Relaxed surfaces of Ta2NbHg (P4/nmm)

Miller indices refer to the conventional cell with roughly a = 3.3 Å, c = 14.2 Å. A slab's termination, or an adsorbate's site, needn't be the most stable one. Unless it was free, the lattice is the bulk crystal's, which may come from another functional.

A (001) slab (2 Hg, 2 Nb and 4 Ta atoms), relaxed in r2SCAN:
8
Lattice="3.3598 0 0 0 3.3598 0 0 0 26.3704" pbc="T T F"
Hg 2.52 2.52 7.429
Nb 0.84 0.84 9.251
Ta 2.52 2.52 10.747
Ta 0.84 0.84 12.337
Ta 2.52 2.52 14.033
Ta 0.84 0.84 15.623
Nb 2.52 2.52 17.12
Hg 0.84 0.84 18.942
